Relaxed crystal structures

NiSnO3 (R-3), relaxed in r2SCAN+rVV10:
{"group": "R-3", "cell": {"a": 5.241, "c": 13.865}, "sites": [["Ni", "6c", 0, 0, 0.3527], ["Sn", "6c", 0, 0, 0.1456], ["O", "18f", 0.3005, 0.0007, 0.2496]]}

PtSnO3 (R-3), relaxed in r2SCAN+rVV10:
{"group": "R-3", "cell": {"a": 5.207, "c": 19.827}, "sites": [["Sn", "6c", 0, 0, 0.1091], ["Pt", "6c", 0, 0, 0.333], ["O", "18f", 0.0014, 0.3541, 0.0552]]}

PbPtO3 (R-3), relaxed in r2SCAN+rVV10:
{"group": "R-3", "cell": {"a": 5.312, "c": 19.041}, "sites": [["Pb", "6c", 0, 0, 0.1161], ["Pt", "6c", 0, 0, 0.3333], ["O", "18f", 0.0002, 0.3642, 0.0571]]}

SnReO3 (R-3), relaxed in r2SCAN+rVV10:
{"group": "R-3", "cell": {"a": 4.701, "c": 22.453}, "sites": [["Sn", "6c", 0, 0, 0.1161], ["Re", "6c", 0, 0, 0.3332], ["O", "18f", 0.0008, 0.3322, 0.0557]]}
